Relaxed crystal structures

CeMg5As4 (C2/m), relaxed in PBE:
{"group": "C2/m", "cell": {"a": 15.763, "b": 4.37, "c": 7.65, "beta": 118.74}, "sites": [["Ce", "2a", 0, 0, 0], ["Mg", "2d", 0, 0.5, 0.5], ["Mg", "4i", 0.32, 0, 0.9888], ["Mg", "4i", 0.82, 0, 0.4844], ["As", "4i", 0.1193, 0, 0.7802], ["As", "4i", 0.6219, 0, 0.2947]]}

CeMg4As4 (C2/m), relaxed in PBE:
{"group": "C2/m", "cell": {"a": 15.316, "b": 4.393, "c": 7.862, "beta": 121.32}, "sites": [["Ce", "2a", 0, 0, 0], ["Mg", "4i", 0.3196, 0, 0.9983], ["Mg", "4i", 0.842, 0, 0.4848], ["As", "4i", 0.1088, 0, 0.7905], ["As", "4i", 0.6268, 0, 0.2789]]}
